Relaxed structures from a DFT study of these cases:
- a layer of atomic H on the Al/Ir-terminated IrAl(110) surface; 9.8 H atoms/nm²
- subsurface interstitial H under the Al/Ir-terminated IrAl(110) surface
- inward diffusion of H at the Al/Ir-terminated IrAl(110) surface
- outward diffusion of H at the Al/Ir-terminated IrAl(110) surface
- the transition state for diffusion of H into the Al/Ir-terminated IrAl(110) surface

They can include metastable forms, forms that only their symmetry keeps from distorting, and reference structures, such as a clean host or a free molecule. Many lattices were held, and may come from another functional. Learned potentials proposed many of the starting structures, and made any amorphous part.

A slab (24 Al, 5 H and 24 Ir atoms), relaxed in rev-vdW-DF2 with the first 16 atoms held:
53
Lattice="7.3646 0 0 -2.4549 6.9434 0 0 0 24.1" pbc="T T F"
Al 3.682 0 5.5
Ir 6.137 0.868 5.5
Al 1.227 1.736 5.5
Ir 3.682 2.604 5.5
Al -1.227 3.472 5.5
Ir 1.227 4.34 5.5
Al 3.682 5.207 5.5
Ir -1.227 6.075 5.5
Al 0 0 7.626
Ir 2.455 0.868 7.626
Al 4.91 1.736 7.626
Ir 0 2.604 7.626
Al 2.455 3.472 7.626
Ir 4.91 4.34 7.626
Al 0 5.207 7.626
Ir 2.455 6.075 7.626
Al 3.686 0.007 9.734
Al 1.232 1.741 9.737
Al -1.224 3.477 9.737
Al 3.688 5.213 9.734
Ir 6.143 0.877 9.758
Ir 3.688 2.611 9.758
Ir 1.231 4.345 9.761
Ir -1.222 6.083 9.759
Al -0.001 0.009 11.89
Ir 2.461 0.878 11.862
Al 4.919 1.737 11.89
Ir 0.005 2.611 11.878
Al 2.459 3.48 11.886
Ir 4.918 4.348 11.862
Al 0.007 5.214 11.886
Ir 2.463 6.086 11.861
Al 3.696 0.008 14.037
Ir 6.136 0.866 13.997
Al 1.229 1.748 14.033
Ir 3.695 2.622 13.952
Al -1.217 3.477 14.033
Ir 1.247 4.367 13.981
Al 3.685 5.223 14.038
Ir -1.215 6.094 13.952
Ir 2.439 0.834 16.09
Ir -0.02 2.575 16.083
Ir 4.884 4.313 16.089
Ir 2.438 6.051 16.146
Al 4.891 1.75 16.238
Al 2.456 3.412 16.195
Al -0.057 5.189 16.195
Al -2.435 6.931 16.237
H 1.858 5.232 17.442
H 3.018 6.872 17.447
H 0.334 3.076 17.604
H 2.633 1.124 17.682
H 5.095 4.594 17.682

A slab (24 Al, 5 H and 24 Ir atoms), relaxed in rev-vdW-DF2 with the first 16 atoms held:
53
Lattice="7.3646 0 0 -2.4549 6.9434 0 0 0 24.1" pbc="T T F"
Al 3.682 0 5.5
Ir 6.137 0.868 5.5
Al 1.227 1.736 5.5
Ir 3.682 2.604 5.5
Al -1.227 3.472 5.5
Ir 1.227 4.34 5.5
Al 3.682 5.207 5.5
Ir -1.227 6.075 5.5
Al 0 0 7.626
Ir 2.455 0.868 7.626
Al 4.91 1.736 7.626
Ir 0 2.604 7.626
Al 2.455 3.472 7.626
Ir 4.91 4.34 7.626
Al 0 5.207 7.626
Ir 2.455 6.075 7.626
Al 3.686 0.007 9.735
Al 1.232 1.742 9.738
Al -1.223 3.477 9.738
Al 3.688 5.213 9.735
Ir 6.144 0.877 9.759
Ir 3.688 2.611 9.758
Ir 1.231 4.344 9.761
Ir -1.222 6.083 9.758
Al -0.001 0.009 11.89
Ir 2.461 0.878 11.863
Al 4.919 1.738 11.89
Ir 0.006 2.611 11.88
Al 2.459 3.481 11.887
Ir 4.918 4.349 11.862
Al 0.008 5.214 11.887
Ir 2.463 6.086 11.864
Al 3.696 0.007 14.04
Ir 6.136 0.867 13.998
Al 1.23 1.746 14.037
Ir 3.694 2.62 13.952
Al -1.218 3.478 14.037
Ir 1.245 4.365 13.983
Al 3.683 5.223 14.04
Ir -1.216 6.091 13.953
Ir 2.442 0.838 16.092
Ir -0.018 2.577 16.088
Ir 4.884 4.318 16.092
Ir 2.439 6.054 16.149
Al 4.893 1.753 16.236
Al 2.456 3.415 16.198
Al -0.056 5.189 16.2
Al -2.433 6.932 16.238
H 1.858 5.234 17.446
H 3.016 6.873 17.453
H 0.291 3.011 17.634
H 2.623 1.098 17.69
H 5.042 4.538 17.698

A slab (24 Al, 5 H and 24 Ir atoms), relaxed in rev-vdW-DF2 with the first 16 atoms held:
53
Lattice="7.3646 0 0 -2.4549 6.9434 0 0 0 24.1" pbc="T T F"
Al 3.682 0 5.5
Ir 6.137 0.868 5.5
Al 1.227 1.736 5.5
Ir 3.682 2.604 5.5
Al -1.227 3.472 5.5
Ir 1.227 4.34 5.5
Al 3.682 5.207 5.5
Ir -1.227 6.075 5.5
Al 0 0 7.626
Ir 2.455 0.868 7.626
Al 4.91 1.736 7.626
Ir 0 2.604 7.626
Al 2.455 3.472 7.626
Ir 4.91 4.34 7.626
Al 0 5.207 7.626
Ir 2.455 6.075 7.626
Al 3.687 0.004 9.734
Al 1.23 1.742 9.734
Al -1.224 3.477 9.737
Al 3.686 5.212 9.737
Ir 6.141 0.875 9.758
Ir 3.688 2.612 9.758
Ir 1.233 4.346 9.758
Ir -1.224 6.08 9.761
Al 0.007 0.006 11.887
Ir 2.462 0.878 11.862
Al 4.909 1.744 11.89
Ir 0.006 2.614 11.862
Al 2.464 3.473 11.89
Ir 4.915 4.347 11.88
Al 0.004 5.216 11.887
Ir 2.463 6.084 11.863
Al 3.686 0.016 14.039
Ir 6.151 0.886 13.953
Al 1.242 1.743 14.039
Ir 3.682 2.602 13.999
Al -1.224 3.483 14.035
Ir 1.241 4.357 13.953
Al 3.694 5.213 14.036
Ir -1.207 6.102 13.981
Ir 2.441 0.846 16.148
Ir -0.011 2.572 16.091
Ir 4.892 4.313 16.085
Ir 2.431 6.052 16.091
Al 4.933 1.726 16.239
Al 2.439 3.489 16.24
Al 0.003 5.15 16.197
Al 4.856 6.926 16.197
H 1.862 0.025 17.445
H 3.021 1.664 17.451
H 5.233 4.796 17.613
H 0.175 2.845 17.687
H 2.627 6.319 17.687

A slab (24 Al, 5 H and 24 Ir atoms), relaxed in rev-vdW-DF2 with the first 16 atoms held:
53
Lattice="7.3646 0 0 -2.4549 6.9434 0 0 0 24.1" pbc="T T F"
Al 3.682 0 5.5
Ir 6.137 0.868 5.5
Al 1.227 1.736 5.5
Ir 3.682 2.604 5.5
Al -1.227 3.472 5.5
Ir 1.227 4.34 5.5
Al 3.682 5.207 5.5
Ir -1.227 6.075 5.5
Al 0 0 7.626
Ir 2.455 0.868 7.626
Al 4.91 1.736 7.626
Ir 0 2.604 7.626
Al 2.455 3.472 7.626
Ir 4.91 4.34 7.626
Al 0 5.207 7.626
Ir 2.455 6.075 7.626
Al 3.687 0.006 9.735
Al 1.232 1.742 9.735
Al -1.223 3.478 9.736
Al 3.687 5.213 9.735
Ir 6.143 0.876 9.76
Ir 3.688 2.611 9.76
Ir 1.233 4.348 9.759
Ir -1.221 6.083 9.759
Al 0.005 0.005 11.887
Ir 2.461 0.876 11.867
Al 4.914 1.74 11.891
Ir 0.008 2.614 11.868
Al 2.459 3.477 11.887
Ir 4.918 4.349 11.868
Al 0.006 5.214 11.893
Ir 2.461 6.083 11.867
Al 3.693 0.013 14.04
Ir 6.149 0.875 13.972
Al 1.243 1.736 14.032
Ir 3.687 2.616 13.972
Al -1.225 3.473 14.031
Ir 1.24 4.36 13.979
Al 3.679 5.222 14.032
Ir -1.211 6.092 13.979
Ir 2.424 0.828 16.15
Ir -0.014 2.536 16.093
Ir 4.853 4.302 16.093
Ir 2.429 6.031 16.149
Al 4.917 1.744 16.202
Al -0.085 5.086 16.159
Al 2.428 3.437 16.261
Al 4.888 6.905 16.261
H 0.901 6.48 17.08
H 2.638 1.462 17.642
H 2.956 6.444 17.642
H 0.204 2.841 17.681
H 5.068 4.608 17.681

A slab (24 Al, 5 H and 24 Ir atoms), relaxed in rev-vdW-DF2 with the first 16 atoms held:
53
Lattice="7.3646 0 0 -2.4549 6.9434 0 0 0 24.1" pbc="T T F"
Al 3.682 0 5.5
Ir 6.137 0.868 5.5
Al 1.227 1.736 5.5
Ir 3.682 2.604 5.5
Al -1.227 3.472 5.5
Ir 1.227 4.34 5.5
Al 3.682 5.207 5.5
Ir -1.227 6.075 5.5
Al 0 0 7.626
Ir 2.455 0.868 7.626
Al 4.91 1.736 7.626
Ir 0 2.604 7.626
Al 2.455 3.472 7.626
Ir 4.91 4.34 7.626
Al 0 5.207 7.626
Ir 2.455 6.075 7.626
Al 3.686 0.005 9.737
Al 1.232 1.741 9.734
Al -1.224 3.478 9.734
Al 3.686 5.212 9.737
Ir 6.14 0.872 9.761
Ir 3.686 2.61 9.758
Ir 1.234 4.348 9.758
Ir -1.223 6.081 9.758
Al 0.004 0.008 11.887
Ir 2.462 0.877 11.862
Al 4.916 1.742 11.886
Ir 0.007 2.614 11.863
Al 2.453 3.481 11.891
Ir 4.915 4.35 11.862
Al 0.009 5.209 11.89
Ir 2.459 6.083 11.88
Al 3.692 0.006 14.036
Ir 6.155 0.894 13.981
Al 1.23 1.752 14.039
Ir 3.695 2.621 13.953
Al -1.213 3.479 14.039
Ir 1.227 4.339 13.999
Al 3.685 5.219 14.036
Ir -1.215 6.094 13.953
Ir 2.431 0.85 16.092
Ir -0.014 2.584 16.149
Ir 4.901 4.311 16.092
Ir 2.438 6.051 16.087
Al 4.857 1.72 16.197
Al 2.479 3.464 16.239
Al -0.014 5.228 16.24
Al 4.912 6.889 16.197
H -0.591 1.768 17.449
H 0.564 3.4 17.453
H 2.757 6.501 17.628
H 2.611 1.099 17.691
H 5.076 4.564 17.691

A slab (24 Al, 5 H and 24 Ir atoms), relaxed in rev-vdW-DF2 with the first 16 atoms held:
53
Lattice="7.3646 0 0 -2.4549 6.9434 0 0 0 24.1" pbc="T T F"
Al 3.682 0 5.5
Ir 6.137 0.868 5.5
Al 1.227 1.736 5.5
Ir 3.682 2.604 5.5
Al -1.227 3.472 5.5
Ir 1.227 4.34 5.5
Al 3.682 5.207 5.5
Ir -1.227 6.075 5.5
Al 0 0 7.626
Ir 2.455 0.868 7.626
Al 4.91 1.736 7.626
Ir 0 2.604 7.626
Al 2.455 3.472 7.626
Ir 4.91 4.34 7.626
Al 0 5.207 7.626
Ir 2.455 6.075 7.626
Al 3.686 0.004 9.737
Al 1.229 1.739 9.737
Al -1.225 3.475 9.737
Al 3.685 5.212 9.737
Ir 6.14 0.872 9.762
Ir 3.687 2.607 9.759
Ir 1.23 4.343 9.757
Ir -1.226 6.081 9.759
Al 0.002 0.001 11.897
Ir 2.459 0.874 11.869
Al 4.91 1.738 11.897
Ir 0.002 2.606 11.87
Al 2.466 3.469 11.879
Ir 4.914 4.346 11.869
Al -0.006 5.217 11.879
Ir 2.46 6.082 11.865
Ir 1.254 4.376 13.92
Ir 6.144 0.877 13.976
Al 1.235 1.736 14.035
Ir 3.685 2.62 13.978
Al -1.229 3.478 14.035
Ir -1.212 6.083 13.978
Al 3.688 0.015 14.053
Al 3.695 5.218 14.053
H 0.921 3.905 15.58
Ir 2.439 0.876 16.119
Ir -0.046 2.538 16.12
Ir 4.923 4.326 16.119
Ir 2.409 6.01 16.117
Al 4.908 1.687 16.253
Al 4.864 6.925 16.253
Al 2.596 3.399 16.423
Al -0.115 5.316 16.423
H 2.525 1.021 17.739
H 0.179 2.856 17.705
H 5.033 4.459 17.739
H 2.587 6.262 17.713

A slab (24 Al, 5 H and 24 Ir atoms), relaxed in rev-vdW-DF2 with the first 16 atoms held:
53
Lattice="7.3646 0 0 -2.4549 6.9434 0 0 0 24.1" pbc="T T F"
Al 3.682 0 5.5
Ir 6.137 0.868 5.5
Al 1.227 1.736 5.5
Ir 3.682 2.604 5.5
Al -1.227 3.472 5.5
Ir 1.227 4.34 5.5
Al 3.682 5.207 5.5
Ir -1.227 6.075 5.5
Al 0 0 7.626
Ir 2.455 0.868 7.626
Al 4.91 1.736 7.626
Ir 0 2.604 7.626
Al 2.455 3.472 7.626
Ir 4.91 4.34 7.626
Al 0 5.207 7.626
Ir 2.455 6.075 7.626
Al 3.686 0.004 9.737
Al 1.231 1.741 9.736
Al -1.224 3.477 9.736
Al 3.684 5.213 9.737
Ir 6.142 0.874 9.758
Ir 3.685 2.611 9.758
Ir 1.233 4.347 9.763
Ir -1.222 6.081 9.758
Ir 2.46 0.872 11.869
Al 4.903 1.746 11.878
Ir 0.008 2.615 11.866
Al 2.459 3.475 11.896
Ir 4.912 4.346 11.869
Al 0.001 5.213 11.896
Ir 2.459 6.081 11.872
Al -2.443 6.941 11.878
Ir 6.138 0.87 13.917
Al 1.243 1.738 14.034
Ir 3.692 2.605 13.977
Al -1.231 3.488 14.034
Ir 1.235 4.35 13.979
Ir -1.229 6.086 13.976
Al 3.681 0.007 14.056
Al 3.689 5.209 14.056
H 6.357 1.181 15.664
Ir 2.395 0.81 16.121
Ir -0.032 2.561 16.112
Ir 4.874 4.265 16.121
Ir 2.44 6.055 16.107
Al 2.409 3.465 16.238
Al 0.008 5.163 16.238
Al 4.701 1.768 16.424
Al -2.357 6.758 16.423
H 2.598 1.103 17.715
H 0.189 2.874 17.693
H 5.083 4.556 17.714
H 2.763 6.511 17.652

A slab (24 Al, 5 H and 24 Ir atoms), relaxed in rev-vdW-DF2 with the first 16 atoms held:
53
Lattice="7.3646 0 0 -2.4549 6.9434 0 0 0 24.1" pbc="T T F"
Al 3.682 0 5.5
Ir 6.137 0.868 5.5
Al 1.227 1.736 5.5
Ir 3.682 2.604 5.5
Al -1.227 3.472 5.5
Ir 1.227 4.34 5.5
Al 3.682 5.207 5.5
Ir -1.227 6.075 5.5
Al 0 0 7.626
Ir 2.455 0.868 7.626
Al 4.91 1.736 7.626
Ir 0 2.604 7.626
Al 2.455 3.472 7.626
Ir 4.91 4.34 7.626
Al 0 5.207 7.626
Ir 2.455 6.075 7.626
Al 3.683 0.001 9.736
Al 1.224 1.738 9.734
Al -1.226 3.472 9.738
Al 3.683 5.21 9.737
Ir 6.138 0.869 9.766
Ir 3.684 2.604 9.756
Ir 1.228 4.345 9.757
Ir -1.229 6.078 9.758
Ir 2.448 0.869 11.863
Al 4.911 1.74 11.89
Ir 0.004 2.6 11.871
Al 2.466 3.468 11.866
Ir 4.91 4.339 11.869
Al -0.01 5.212 11.879
Ir 2.451 6.076 11.877
Al 4.91 6.939 11.9
Ir 1.208 4.288 13.922
Al 3.667 0.049 14.01
Ir 6.127 0.87 13.981
Ir 3.674 2.614 13.971
Al 3.68 5.212 14.046
Ir -1.236 6.067 13.974
Al 1.227 1.712 14.068
Al 6.122 3.481 14.065
H 1.14 5.407 15.208
Ir 2.449 0.824 16.136
Ir -0.013 2.616 16.123
Ir 4.872 4.338 16.129
Al 4.897 1.737 16.195
Ir 2.423 6.045 16.161
Al -2.45 6.942 16.234
Al 2.44 3.419 16.314
Al -0.161 5.202 16.664
H 2.713 1.22 17.698
H -0.183 2.375 17.724
H 4.651 4.056 17.72
H 2.825 6.515 17.668

A slab (24 Al, 5 H and 24 Ir atoms), relaxed in rev-vdW-DF2 with the first 16 atoms held:
53
Lattice="7.3646 0 0 -2.4549 6.9434 0 0 0 24.1" pbc="T T F"
Al 3.682 0 5.5
Ir 6.137 0.868 5.5
Al 1.227 1.736 5.5
Ir 3.682 2.604 5.5
Al -1.227 3.472 5.5
Ir 1.227 4.34 5.5
Al 3.682 5.207 5.5
Ir -1.227 6.075 5.5
Al 0 0 7.626
Ir 2.455 0.868 7.626
Al 4.91 1.736 7.626
Ir 0 2.604 7.626
Al 2.455 3.472 7.626
Ir 4.91 4.34 7.626
Al 0 5.207 7.626
Ir 2.455 6.075 7.626
Al 1.227 1.735 9.737
Al -1.227 3.471 9.737
Al 3.68 5.207 9.736
Al 1.228 6.941 9.736
Ir 6.137 0.867 9.758
Ir 3.68 2.603 9.758
Ir 1.227 4.338 9.763
Ir -1.226 6.073 9.759
Ir 2.454 0.865 11.868
Al 4.901 1.741 11.879
Ir 0.001 2.604 11.87
Al 2.456 3.47 11.897
Ir 4.908 4.338 11.868
Al -0.001 5.208 11.897
Ir 2.453 6.072 11.866
Al -2.446 6.936 11.879
Ir 6.117 0.839 13.921
Al 1.236 1.732 14.033
Ir 3.687 2.597 13.977
Al 6.131 3.478 14.034
Ir 1.225 4.335 13.976
Ir -1.235 6.077 13.977
Al 3.683 5.196 14.052
Al 1.217 6.94 14.052
H 6.422 1.271 15.607
Ir 2.421 0.851 16.121
Ir 0.029 2.644 16.116
Ir 4.905 4.302 16.122
Ir 2.486 6.119 16.115
Al 2.442 3.504 16.254
Al 0.036 5.205 16.254
Al 4.746 1.791 16.423
Al -2.348 6.806 16.422
H 2.472 0.943 17.746
H -0.117 2.435 17.725
H 4.976 4.383 17.746
H 2.405 6.005 17.734

A slab (24 Al, 5 H and 24 Ir atoms), relaxed in rev-vdW-DF2 with the first 16 atoms held:
53
Lattice="7.3646 0 0 -2.4549 6.9434 0 0 0 24.1" pbc="T T F"
Al 3.682 0 5.5
Ir 6.137 0.868 5.5
Al 1.227 1.736 5.5
Ir 3.682 2.604 5.5
Al -1.227 3.472 5.5
Ir 1.227 4.34 5.5
Al 3.682 5.207 5.5
Ir -1.227 6.075 5.5
Al 0 0 7.626
Ir 2.455 0.868 7.626
Al 4.91 1.736 7.626
Ir 0 2.604 7.626
Al 2.455 3.472 7.626
Ir 4.91 4.34 7.626
Al 0 5.207 7.626
Ir 2.455 6.075 7.626
Al 3.671 0.008 9.714
Ir 6.149 0.884 9.745
Al 1.227 1.735 9.744
Al -1.227 3.47 9.744
Al 3.695 5.199 9.714
Ir 3.682 2.602 9.766
Ir 1.225 4.336 9.777
Ir -1.228 6.074 9.766
Ir 2.5 6.138 11.777
Al 0.023 0.004 11.907
Ir 2.467 0.849 11.883
Al 4.907 1.758 11.907
Ir -0.002 2.6 11.893
Al 2.449 3.443 11.897
Ir 4.889 4.344 11.883
Al -0.024 5.192 11.897
H 1.976 5.397 13.195
Ir 6.116 0.835 13.978
Ir 3.655 2.618 13.992
Ir -1.203 6.053 13.991
Al 3.652 0.057 14.121
Al 1.202 1.678 14.083
Al 6.093 3.427 14.083
Ir 1.155 4.235 14.075
Al 3.747 5.197 14.121
Ir 2.43 6.038 16.121
Ir 2.4 0.816 16.161
Ir -0.049 2.531 16.152
Ir 4.881 4.269 16.161
Al 2.442 3.411 16.296
Al -0.052 5.174 16.295
Al 4.884 1.678 16.354
Al 4.865 6.898 16.354
H 0.23 2.924 17.711
H 2.133 5.616 17.675
H 2.591 1.095 17.756
H 5.083 4.549 17.754

A slab (24 Al, 5 H and 24 Ir atoms), relaxed in rev-vdW-DF2 with the first 16 atoms held:
53
Lattice="7.3646 0 0 -2.4549 6.9434 0 0 0 24.1" pbc="T T F"
Al 3.682 0 5.5
Ir 6.137 0.868 5.5
Al 1.227 1.736 5.5
Ir 3.682 2.604 5.5
Al -1.227 3.472 5.5
Ir 1.227 4.34 5.5
Al 3.682 5.207 5.5
Ir -1.227 6.075 5.5
Al 0 0 7.626
Ir 2.455 0.868 7.626
Al 4.91 1.736 7.626
Ir 0 2.604 7.626
Al 2.455 3.472 7.626
Ir 4.91 4.34 7.626
Al 0 5.207 7.626
Ir 2.455 6.075 7.626
Al 3.688 0.007 9.74
Al 1.247 1.73 9.717
Al -1.225 3.475 9.717
Al 3.671 5.224 9.717
Ir 6.144 0.88 9.77
Ir 3.692 2.614 9.77
Ir 1.225 4.342 9.773
Ir -1.224 6.073 9.772
Al 0.008 0.002 11.913
Ir 2.469 0.88 11.881
Al 4.899 1.72 11.912
Ir 0.083 2.548 11.865
Al 2.454 3.479 11.913
Ir 4.831 4.399 11.865
Al 0.049 5.276 11.901
Ir 2.462 6.092 11.881
H -1.07 3.694 12.32
Ir 6.158 0.896 13.987
Ir 3.703 2.632 13.987
Ir 1.231 4.343 13.986
Ir -1.224 6.08 13.986
Al 3.691 0.011 14.074
Al 1.244 1.74 14.098
Al 3.682 5.224 14.099
Al -1.226 3.472 14.225
Ir 2.428 0.808 16.129
Ir 2.409 6.029 16.129
Ir -0.013 2.538 16.177
Ir 4.853 4.305 16.177
Al 4.884 1.699 16.308
Al 2.428 3.434 16.311
Al -0.026 5.17 16.315
Al 4.884 6.905 16.312
H 2.696 1.181 17.695
H 2.674 6.405 17.695
H 0.227 2.872 17.754
H 5.092 4.651 17.752

A slab (24 Al, 5 H and 24 Ir atoms), relaxed in rev-vdW-DF2 with the first 16 atoms held:
53
Lattice="7.3646 0 0 -2.4549 6.9434 0 0 0 24.1" pbc="T T F"
Al 3.682 0 5.5
Ir 6.137 0.868 5.5
Al 1.227 1.736 5.5
Ir 3.682 2.604 5.5
Al -1.227 3.472 5.5
Ir 1.227 4.34 5.5
Al 3.682 5.207 5.5
Ir -1.227 6.075 5.5
Al 0 0 7.626
Ir 2.455 0.868 7.626
Al 4.91 1.736 7.626
Ir 0 2.604 7.626
Al 2.455 3.472 7.626
Ir 4.91 4.34 7.626
Al 0 5.207 7.626
Ir 2.455 6.075 7.626
Al 1.22 1.75 9.716
Al -1.225 3.478 9.742
Al 3.688 5.212 9.742
Al 1.243 6.941 9.716
Ir 6.143 0.876 9.765
Ir 3.688 2.612 9.769
Ir 1.233 4.347 9.765
Ir -1.226 6.077 9.756
Ir 2.427 0.828 11.794
Al 4.933 1.749 11.891
Ir 0.022 2.601 11.88
Al 2.46 3.498 11.891
Ir 4.916 4.347 11.884
Al 0.006 5.185 11.905
Ir 2.446 6.095 11.88
Al 4.887 6.941 11.905
H 2.862 1.445 13.301
Ir 6.122 0.898 13.99
Ir 3.745 2.693 14.034
Ir 1.261 4.336 13.99
Ir -1.204 6.109 13.966
Al 1.143 1.757 14.133
Al -1.189 3.508 14.077
Al 3.703 5.256 14.078
Al 1.275 6.871 14.133
Ir 2.43 0.835 16.117
Ir 4.891 4.315 16.134
Ir -0.055 2.568 16.161
Ir 2.437 6.013 16.161
Al 4.895 1.7 16.322
Al 2.425 3.447 16.322
Al -0.021 5.187 16.309
Al 4.896 6.918 16.309
H 2.739 1.274 17.665
H 0.228 2.954 17.723
H 5.163 4.704 17.695
H 2.706 6.411 17.723

A slab (24 Al, 5 H and 24 Ir atoms), relaxed in rev-vdW-DF2 with the first 16 atoms held:
53
Lattice="7.3646 0 0 -2.4549 6.9434 0 0 0 24.1" pbc="T T F"
Al 3.682 0 5.5
Ir 6.137 0.868 5.5
Al 1.227 1.736 5.5
Ir 3.682 2.604 5.5
Al -1.227 3.472 5.5
Ir 1.227 4.34 5.5
Al 3.682 5.207 5.5
Ir -1.227 6.075 5.5
Al 0 0 7.626
Ir 2.455 0.868 7.626
Al 4.91 1.736 7.626
Ir 0 2.604 7.626
Al 2.455 3.472 7.626
Ir 4.91 4.34 7.626
Al 0 5.207 7.626
Ir 2.455 6.075 7.626
Al 3.683 0.002 9.737
Al 1.229 1.737 9.736
Al -1.226 3.475 9.737
Al 3.685 5.21 9.737
Ir 6.141 0.87 9.759
Ir 3.684 2.606 9.758
Ir 1.228 4.343 9.759
Ir -1.225 6.078 9.763
Al 0 0.002 11.897
Ir 2.455 0.869 11.869
Al 4.92 1.732 11.879
Ir 0.003 2.608 11.869
Al 2.448 3.481 11.879
Ir 4.914 4.345 11.866
Al 0.002 5.208 11.897
Ir 2.458 6.079 11.869
Ir 3.706 2.638 13.92
Ir 6.135 0.88 13.978
Al 1.222 1.743 14.035
Ir 1.238 4.343 13.978
Ir -1.222 6.084 13.977
Al 1.233 6.942 14.034
Al -1.215 3.48 14.054
Al 3.684 5.222 14.054
H 3.387 2.196 15.599
Ir 2.421 0.823 16.117
Ir 0.028 2.614 16.123
Ir 4.874 4.292 16.118
Ir 2.452 6.108 16.123
Al -0.04 5.205 16.257
Al 4.919 6.908 16.255
Al 5.066 1.681 16.419
Al 2.344 3.604 16.426
H 2.6 1.073 17.718
H 0.02 2.577 17.749
H 4.987 4.452 17.731
H 2.441 6.117 17.75

A slab (24 Al, 5 H and 24 Ir atoms), relaxed in rev-vdW-DF2 with the first 16 atoms held:
53
Lattice="7.3646 0 0 -2.4549 6.9434 0 0 0 24.1" pbc="T T F"
Al 3.682 0 5.5
Ir 6.137 0.868 5.5
Al 1.227 1.736 5.5
Ir 3.682 2.604 5.5
Al -1.227 3.472 5.5
Ir 1.227 4.34 5.5
Al 3.682 5.207 5.5
Ir -1.227 6.075 5.5
Al 0 0 7.626
Ir 2.455 0.868 7.626
Al 4.91 1.736 7.626
Ir 0 2.604 7.626
Al 2.455 3.472 7.626
Ir 4.91 4.34 7.626
Al 0 5.207 7.626
Ir 2.455 6.075 7.626
Al 3.685 0.005 9.736
Al 1.229 1.74 9.737
Al -1.224 3.475 9.737
Al 3.685 5.212 9.736
Ir 6.141 0.874 9.763
Ir 3.688 2.609 9.758
Ir 1.232 4.346 9.758
Ir -1.225 6.082 9.758
Al 0.004 0.002 11.895
Ir 2.456 0.874 11.869
Al 4.91 1.741 11.896
Ir 0.004 2.609 11.87
Al 2.467 3.468 11.877
Ir 4.915 4.344 11.869
Al -0.007 5.218 11.877
Ir 2.462 6.087 11.866
Ir 1.229 4.341 13.914
Al 3.681 0.014 14.035
Ir 6.146 0.879 13.978
Ir 3.682 2.614 13.976
Al 3.697 5.21 14.035
Ir -1.217 6.078 13.977
Al 1.237 1.737 14.055
Al -1.228 3.48 14.056
H 1.446 4.647 15.652
Ir 2.424 0.793 16.122
Ir -0.013 2.583 16.109
Ir 4.852 4.285 16.121
Ir 2.422 6.026 16.115
Al 4.92 1.693 16.232
Al 4.868 6.937 16.232
Al 2.556 3.288 16.435
Al -0.204 5.24 16.435
H 2.627 1.074 17.718
H 0.283 2.999 17.668
H 5.054 4.572 17.716
H 2.679 6.387 17.681

A slab (24 Al, 5 H and 24 Ir atoms), relaxed in rev-vdW-DF2 with the first 16 atoms held:
53
Lattice="7.3646 0 0 -2.4549 6.9434 0 0 0 24.1" pbc="T T F"
Al 3.682 0 5.5
Ir 6.137 0.868 5.5
Al 1.227 1.736 5.5
Ir 3.682 2.604 5.5
Al -1.227 3.472 5.5
Ir 1.227 4.34 5.5
Al 3.682 5.207 5.5
Ir -1.227 6.075 5.5
Al 0 0 7.626
Ir 2.455 0.868 7.626
Al 4.91 1.736 7.626
Ir 0 2.604 7.626
Al 2.455 3.472 7.626
Ir 4.91 4.34 7.626
Al 0 5.207 7.626
Ir 2.455 6.075 7.626
Al 1.223 1.73 9.736
Al 6.133 3.466 9.736
Al 3.678 5.204 9.737
Al 1.225 6.938 9.737
Ir 6.132 0.861 9.763
Ir 3.679 2.596 9.758
Ir 1.222 4.332 9.758
Ir -1.233 6.07 9.758
Ir 2.452 0.861 11.869
Al 4.904 1.732 11.896
Ir -0.008 2.592 11.866
Al 2.461 3.461 11.877
Ir 4.904 4.334 11.869
Al -0.012 5.21 11.877
Ir 2.451 6.069 11.87
Al 4.909 6.937 11.895
Ir 1.227 4.337 13.915
Ir 6.129 0.854 13.977
Al 1.229 1.72 14.035
Ir 3.672 2.6 13.977
Al 6.124 3.467 14.035
Ir -1.226 6.064 13.976
Al 3.684 5.198 14.056
Al 1.219 6.94 14.056
H 1.01 4.031 15.653
Ir 2.486 0.94 16.122
Ir 0.036 2.652 16.114
Ir 4.97 4.392 16.122
Ir 2.47 6.095 16.11
Al -0.008 0.041 16.23
Al 4.953 1.742 16.232
Al 2.662 3.439 16.433
Al -0.098 5.39 16.436
H 2.286 0.666 17.719
H -0.234 2.27 17.674
H 4.785 4.117 17.72
H 2.179 5.684 17.67

A slab (24 Al, 5 H and 24 Ir atoms), relaxed in rev-vdW-DF2 with the first 16 atoms held:
53
Lattice="7.3646 0 0 -2.4549 6.9434 0 0 0 24.1" pbc="T T F"
Al 3.682 0 5.5
Ir 6.137 0.868 5.5
Al 1.227 1.736 5.5
Ir 3.682 2.604 5.5
Al -1.227 3.472 5.5
Ir 1.227 4.34 5.5
Al 3.682 5.207 5.5
Ir -1.227 6.075 5.5
Al 0 0 7.626
Ir 2.455 0.868 7.626
Al 4.91 1.736 7.626
Ir 0 2.604 7.626
Al 2.455 3.472 7.626
Ir 4.91 4.34 7.626
Al 0 5.207 7.626
Ir 2.455 6.075 7.626
Al 3.668 0.006 9.714
Al 1.225 1.735 9.744
Al 6.137 3.47 9.744
Ir 1.215 4.322 9.748
Al 3.693 5.196 9.714
Ir 6.138 0.869 9.774
Ir 3.681 2.602 9.766
Ir -1.229 6.074 9.766
Ir 2.414 6.017 11.774
Al 0.019 0.011 11.899
Ir 2.47 0.858 11.883
Al 4.913 1.758 11.898
Ir -0.001 2.602 11.896
Al 2.457 3.448 11.907
Ir 4.895 4.351 11.883
Al -0.023 5.202 11.907
H 2.894 6.696 13.242
Ir 3.7 2.58 13.993
Ir 1.243 4.362 13.974
Ir -1.256 6.085 13.993
Al 3.6 0.01 14.127
Ir 6.191 0.946 14.065
Al 1.26 1.765 14.084
Al -1.212 3.513 14.085
Al 3.718 5.134 14.127
Ir 0.061 2.691 16.144
Ir 2.502 6.146 16.135
Ir 2.482 0.949 16.163
Ir 4.976 4.394 16.163
Al 0.042 0.049 16.324
Al 4.941 1.793 16.324
Al 2.491 3.539 16.33
Al 0.052 5.264 16.332
H 2.222 0.615 17.74
H -0.198 2.325 17.711
H 4.743 4.035 17.739
H 2.415 6.03 17.758
